Relaxed structures: Al0.5Ga0.5Sb/In0.3125Al0.6875As0.5Sb0.5 on InAs(001)

Each layer is strained to the substrate's lattice, and an alloy is one quasirandom cell.

Bulk In0.3125Al0.6875As0.5Sb0.5, strained in its (001) plane (11 Al, 8 As, 5 In and 8 Sb atoms), relaxed in r2SCAN+rVV10:
32
Lattice="8.6069 0 0 0 8.6069 0 0 0 11.9358" pbc="T T T"
Al 4.296 0.133 0.555
Al 4.399 4.199 0.681
In 0.045 8.587 0.666
Al 8.493 4.3 0.788
As 6.412 4.25 2.129
Sb 6.343 0.034 2.178
Sb 2.18 4.346 2.215
Sb 2.306 8.553 2.275
In 6.317 6.343 3.726
In 6.417 2.244 3.847
Al 2.32 6.437 3.859
In 2.178 2.155 3.952
Sb 0.05 6.522 5.264
As 8.562 2.093 5.371
As 4.262 6.413 5.4
As 4.336 2.186 5.475
Al 4.387 8.6 6.699
Al 8.482 0.098 6.788
Al 4.307 4.305 6.783
In 0.002 4.235 6.88
Sb 2.166 0.029 8.199
As 6.402 0.026 8.177
As 2.299 4.271 8.231
As 6.313 4.292 8.233
Al 6.406 6.459 9.483
Al 6.321 2.166 9.581
Al 2.192 6.33 9.582
Al 2.297 2.271 9.68
Sb 8.592 2.267 11.026
Sb 8.57 6.32 11.007
As 4.332 2.196 11.109
Sb 4.333 6.443 11.131

A superlattice of the two layers (27 Al, 12 As, 12 Ga, 9 In and 36 Sb atoms), relaxed in r2SCAN:
96
Lattice="8.6069 0 0 0 8.6069 0 0 0 36.4757" pbc="T T T"
Al 8.595 0.084 0.802
Ga 4.288 4.316 0.834
Ga 4.304 8.598 0.782
Ga 0.007 4.258 0.866
Sb 2.159 0.013 2.332
Sb 6.437 8.596 2.343
Sb 2.156 4.292 2.382
Sb 6.443 4.316 2.359
Al 2.172 2.142 3.915
Al 6.428 2.151 3.892
Al 2.149 6.466 3.886
Ga 6.445 6.456 3.889
Sb 8.597 2.147 5.429
Sb 4.307 6.452 5.439
Sb 8.592 6.461 5.426
Sb 4.307 2.157 5.477
Ga 4.308 4.315 6.997
Al 8.599 4.306 6.976
Al 4.309 8.597 7.002
Al 8.597 8.604 6.984
Sb 2.154 4.312 8.521
Sb 6.448 4.305 8.539
Sb 2.145 8.593 8.527
Sb 6.459 8.605 8.544
Al 2.149 2.15 10.063
Ga 6.45 2.15 10.073
Ga 2.152 6.45 10.068
Ga 6.453 6.456 10.073
Sb 4.307 2.134 11.604
Sb 8.597 2.153 11.606
Sb -0.001 6.452 11.595
Sb 4.302 6.467 11.599
Ga 4.312 4.301 13.096
Ga 8.597 4.308 13.124
Al 0.002 8.6 13.155
Ga 4.301 8.603 13.161
Sb 2.165 4.302 14.617
Sb 6.441 4.298 14.647
Sb 2.155 8.602 14.717
Sb 6.45 8.596 14.7
Al 2.155 2.195 16.213
Al 6.453 2.164 16.229
Al 2.168 6.405 16.219
Ga 6.431 6.426 16.2
Sb 8.586 6.335 17.711
Sb 4.296 2.193 17.773
Sb 0.008 2.254 17.762
Sb 4.319 6.412 17.782
Al 4.291 0.007 19.251
In 0.047 8.574 19.337
Al 4.384 4.293 19.401
Al 8.518 4.318 19.428
As 6.438 4.274 20.784
Sb 6.349 0.012 20.851
Sb 2.165 4.373 20.909
Sb 2.296 8.52 20.96
In 6.343 6.337 22.416
In 6.415 2.247 22.489
In 2.184 2.151 22.603
Al 2.306 6.436 22.568
As 8.563 2.094 24.018
Sb 0.052 6.525 23.97
As 4.341 2.189 24.124
As 4.271 6.411 24.068
Al 4.312 4.302 25.441
Al 4.392 8.606 25.351
Al 8.484 0.113 25.455
In 0.003 4.223 25.548
As 6.402 0.033 26.826
Sb 2.173 0.033 26.851
As 2.307 4.267 26.887
As 6.312 4.289 26.89
Al 6.405 6.465 28.123
Al 6.321 2.163 28.228
Al 2.2 6.332 28.228
Al 2.305 2.27 28.331
Sb 8.57 6.323 29.635
Sb 8.592 2.267 29.658
As 4.339 2.189 29.753
Sb 4.341 6.452 29.775
Al 4.301 0.138 31.147
Al 4.417 4.198 31.24
In 0.052 8.587 31.227
Al 8.483 4.303 31.343
As 6.415 4.248 32.7
Sb 2.184 4.347 32.728
Sb 6.362 0.041 32.754
Sb 2.296 8.563 32.852
In 6.319 6.347 34.291
In 6.438 2.244 34.431
Al 2.306 6.413 34.382
In 2.159 2.192 34.495
Sb 0.066 6.436 35.821
As 4.235 6.418 35.916
As 4.316 2.186 36.002
As 8.584 2.192 35.978
